Relaxed structures: Im-3m V(100) on P213 RuSi(100)

5 cells of V(100) on 2 of RuSi(100), with [012] along [011]; the film is strained by −0.2% and −0.2% in the plane and +0.2% along its normal. The learned potential PET-MAD placed the film on the substrate, for up to three pairs of terminations. DFT then relaxed up to 6 Å on each side of the interface, with the rest of the substrate held and the rest of the film rigid, and the same atoms of each slab alone.

The interface (Ru40Si40V40), relaxed in r2SCAN+rVV10:
120
Lattice="4.7012 4.7012 0 -4.7012 4.7012 0 0 0 48" pbc="T T F"
Ru 0.489 2.013 7.182
Si -1.817 2.802 7.213
Ru 0.489 6.714 7.182
Si -1.817 7.503 7.213
Si -4.279 4.338 7.909
Si 0.423 4.338 7.909
Ru -1.85 5.182 8.064
Ru 2.851 5.182 8.064
Si -0.424 1.938 9.403
Ru -2.861 2.915 9.397
Ru 1.84 2.915 9.397
Si -0.424 6.639 9.403
Si -2.748 5.135 10.277
Si 1.954 5.135 10.277
Ru -0.55 4.15 10.416
Ru -0.55 8.851 10.416
Ru 0.548 1.786 11.635
Ru 0.548 6.488 11.635
Si -1.935 2.766 11.788
Si 2.766 2.766 11.788
Si -4.288 4.288 12.608
Si 0.413 4.288 12.608
Ru -1.786 5.266 12.76
Ru 2.915 5.266 12.76
Ru -2.915 2.915 13.981
Ru 1.786 2.915 13.981
Si -0.413 1.938 14.133
Si -0.413 6.639 14.133
Si -2.763 5.114 14.958
Si 1.938 5.114 14.958
Ru -0.565 4.136 15.11
Ru 4.136 4.136 15.11
Ru 0.565 1.786 16.331
Ru 0.565 6.487 16.331
Si -1.938 2.763 16.483
Si 2.763 2.763 16.483
Si -4.288 4.288 17.309
Si 0.413 4.288 17.309
Ru -1.786 5.266 17.461
Ru 2.915 5.266 17.461
Ru -2.915 2.915 18.682
Ru 1.786 2.915 18.682
Si -0.413 1.938 18.834
Si -0.413 6.639 18.834
Si -2.763 5.114 19.66
Si 1.938 5.114 19.66
Ru -0.565 4.136 19.811
Ru 4.136 4.136 19.811
Ru 0.565 1.786 21.033
Ru 0.565 6.487 21.033
Si -1.938 2.763 21.185
Si 2.763 2.763 21.185
Si -4.288 4.288 22.01
Si 0.413 4.288 22.01
Ru -1.786 5.266 22.162
Ru 2.915 5.266 22.162
Ru -2.915 2.915 23.383
Ru 1.786 2.915 23.383
Si -0.413 1.938 23.535
Si -0.413 6.639 23.535
Si -2.762 5.119 24.377
Si 1.935 5.109 24.356
Ru -0.559 4.132 24.492
Ru 4.128 4.141 24.517
Ru 0.564 6.49 25.696
Ru 0.543 1.831 25.757
Si -1.93 2.741 25.858
Si 2.752 2.785 25.933
Si -4.258 4.315 26.687
Si 0.51 4.28 26.676
Ru -1.788 5.243 26.788
Ru 2.936 5.215 26.908
Ru 1.745 7.568 28.043
Si -0.473 2.157 28.165
Ru 1.811 2.792 28.239
Si -0.511 6.72 28.152
Si -2.794 4.959 29.025
Ru -0.144 4.601 29.097
Si 2.423 5.627 29.3
Ru -0.515 8.737 29.395
V 0.188 1.303 30.496
V -1.37 3.252 30.468
V 0.75 6.881 30.534
V -1.788 6.445 30.596
V 1.56 3.954 30.738
V -3.135 4.316 31.86
V 2.613 6.051 31.97
V -0.271 5.133 32.079
V -1.056 8.115 32.102
V 0.782 2.434 32.319
V -0.219 0.48 33.538
V -1.286 3.337 33.513
V 0.729 7.058 33.51
V 1.67 4.301 33.602
V -2.006 6.087 33.582
V -3.043 4.234 35.019
V 2.588 6.138 35.018
V 0.709 2.361 35.072
V -0.256 5.204 35.056
V -1.151 8.015 35.068
V -0.232 0.489 36.51
V -1.173 3.309 36.51
V 1.648 4.25 36.51
V -2.113 6.13 36.51
V 0.708 7.07 36.51
V 0.706 2.369 38.038
V -3.055 4.249 38.038
V -0.234 5.189 38.038
V 2.587 6.13 38.038
V -1.174 8.01 38.038
V -0.238 0.488 39.538
V -1.178 3.308 39.538
V 1.642 4.249 39.538
V -2.119 6.129 39.538
V 0.702 7.07 39.538
V 0.697 2.367 40.878
V -3.063 4.247 40.878
V -0.243 5.188 40.878
V 2.578 6.128 40.878
V -1.183 8.008 40.878

The strained slab of Im-3m V(100) alone (V40), relaxed in r2SCAN+rVV10:
40
Lattice="4.7012 4.7012 0 -4.7012 4.7012 0 0 0 24" pbc="T T F"
V -0.166 0.423 6.962
V -1.106 3.243 6.962
V 1.715 4.184 6.962
V -2.046 6.064 6.962
V 0.774 7.004 6.962
V 0.775 2.304 8.259
V -2.985 4.184 8.259
V -0.165 5.125 8.259
V 2.656 6.065 8.259
V -1.105 7.945 8.259
V -0.164 0.424 9.75
V -1.104 3.245 9.75
V 1.717 4.185 9.75
V -2.044 6.065 9.75
V 0.776 7.006 9.75
V 0.778 2.305 11.275
V -2.983 4.185 11.275
V -0.162 5.125 11.275
V 2.658 6.066 11.275
V -1.103 7.946 11.275
V -0.163 0.424 12.724
V -1.103 3.245 12.724
V 1.718 4.185 12.724
V -2.043 6.065 12.724
V 0.777 7.005 12.724
V 0.775 2.304 14.252
V -2.985 4.184 14.252
V -0.165 5.125 14.252
V 2.656 6.065 14.252
V -1.105 7.945 14.252
V -0.169 0.423 15.752
V -1.109 3.244 15.752
V 1.712 4.184 15.752
V -2.049 6.065 15.752
V 0.772 7.005 15.752
V 0.767 2.302 17.092
V -2.994 4.183 17.092
V -0.173 5.123 17.092
V 2.648 6.063 17.092
V -1.113 7.944 17.092
